Relaxed structures from a DFT study of AlMe3 adsorbed on β-Si3N4(0001) with 6.0 F and 6.0 NH per nm²

They can include metastable forms and reference structures, such as a clean host or a free molecule. Learned potentials proposed many of the starting structures, and made any amorphous part.

A slab (AlC3F9H36N60Si45), relaxed in r2SCAN+rVV10 with the first 60 atoms held:
154
Lattice="13.1581 0 0 -6.5791 11.3953 0 0 0 29" pbc="T T F"
H 10.907 0.976 5
H 6.859 1.361 5
H 1.971 1.461 5
H 4.328 4.775 5
H 0.28 5.159 5
H 8.55 5.26 5
H -2.251 8.573 5
H 6.859 8.957 5
H 1.971 9.058 5
H 4.546 1.866 5.36
H -0.657 2.727 5.36
H 9.268 3.005 5.359
H -2.033 5.664 5.36
H 5.922 6.525 5.36
H 2.689 6.803 5.359
H 4.546 9.463 5.36
H -0.657 10.323 5.36
H -3.89 10.602 5.359
N 8.772 0 6.197
Si 10.487 0.212 6.197
Si 7.731 1.379 6.197
Si 1.52 2.207 6.197
N -0.203 2.392 6.197
N 4.609 2.426 6.197
N 8.752 2.779 6.197
N 2.193 3.798 6.197
Si 3.908 4.011 6.197
Si 1.152 5.177 6.197
Si 8.099 6.006 6.197
N -1.97 6.225 6.197
N 6.376 6.191 6.197
N 2.173 6.577 6.197
N -4.386 7.597 6.197
Si -2.672 7.809 6.197
Si 7.731 8.975 6.197
Si 1.52 9.804 6.197
N -0.203 9.989 6.197
N 4.609 10.023 6.197
N -4.406 10.375 6.197
N 4.386 0 7.649
N 10.985 1.02 7.649
N 1.97 1.372 7.649
N 6.782 1.406 7.649
Si 5.059 1.591 7.649
Si -1.152 2.42 7.649
Si 9.251 3.586 7.649
N -2.193 3.799 7.649
N 4.406 4.818 7.649
N 0.203 5.205 7.649
N 8.549 5.171 7.649
Si -1.52 5.389 7.649
Si 5.427 6.218 7.649
Si 2.672 7.384 7.649
N 4.386 7.597 7.649
N -2.173 8.617 7.649
N 1.97 8.969 7.649
N 6.782 9.003 7.649
Si 5.059 9.188 7.649
Si -1.152 10.017 7.649
Si -3.908 11.183 7.649
N 8.777 0.004 9.105
Si 10.496 0.206 9.106
Si 7.739 1.385 9.092
Si 1.504 2.211 9.092
N -0.221 2.388 9.1
N 4.617 2.413 9.105
N 8.758 2.794 9.107
N 2.19 3.797 9.107
Si 3.907 3.998 9.091
Si 1.158 5.186 9.094
Si 8.092 6.011 9.092
N -1.955 6.216 9.103
N 6.364 6.183 9.1
N 2.177 6.591 9.101
N -4.384 7.598 9.104
Si -2.666 7.799 9.094
Si 7.741 8.983 9.091
Si 1.511 9.813 9.09
N -0.219 9.987 9.104
N 4.623 10.014 9.101
N -4.404 10.393 9.105
N 1.97 1.395 10.545
N 6.791 1.368 10.535
N 4.375 4.82 10.535
N 0.219 5.188 10.544
N 8.571 5.202 10.541
N -2.203 8.618 10.543
N 1.995 8.998 10.53
N 6.796 8.97 10.536
N 10.975 1.018 10.562
Si 5.077 1.586 10.57
Si -1.166 2.414 10.565
Si 9.246 3.609 10.57
Si -1.501 5.394 10.575
Si 5.415 6.202 10.559
Si 2.67 7.408 10.559
N 4.389 7.59 10.644
Si 5.078 9.175 10.557
Si -1.163 10.001 10.572
Si -3.919 11.201 10.574
N 4.381 -0.001 10.675
N -2.192 3.805 10.655
N 4.608 2.494 11.946
N 8.684 2.761 11.948
N 6.428 6.168 11.936
N 2.134 6.558 11.941
N -0.137 9.953 11.943
N 4.592 10.053 11.933
N -4.474 10.344 11.949
Si 10.498 0.217 12.035
Si 7.735 1.356 11.976
Si 1.538 2.239 11.979
N -0.15 2.427 11.951
Si 3.892 4.027 11.982
Si 1.167 5.176 11.981
Si 8.112 6.026 11.981
N -1.979 6.281 11.957
Si -2.689 7.814 11.988
Si 7.728 8.948 11.981
Si 1.552 9.826 11.972
N 8.777 0.009 12.115
N 2.199 3.811 12.137
N -4.386 7.599 12.14
H -0.541 3 12.694
H 4.629 1.968 12.81
H 8.938 3.204 12.823
H -2.029 5.708 12.798
H 5.957 6.389 12.804
H 2.567 6.853 12.807
H 4.663 9.529 12.796
H -0.604 10.172 12.814
H -4.005 10.605 12.808
F 2.019 1.409 13.256
F 6.788 1.351 13.262
F 4.36 4.864 13.257
F 0.242 5.173 13.275
F 8.556 5.205 13.272
F -2.235 8.671 13.255
F 6.771 8.934 13.26
F 2.045 9.014 13.256
H 10.691 2.041 13.56
C 11.006 0.998 13.653
H 12.075 0.918 13.838
F -2.146 4.114 14.056
H 10.429 0.502 14.438
H 0.578 2.853 15.132
Al 11.197 3.11 15.399
H 8.698 2.665 15.697
C -0.133 2.802 15.96
H -0.007 1.832 16.447
C 9.556 2.764 16.369
H 0.179 3.562 16.684
H 9.609 1.856 16.975
H 9.321 3.586 17.053
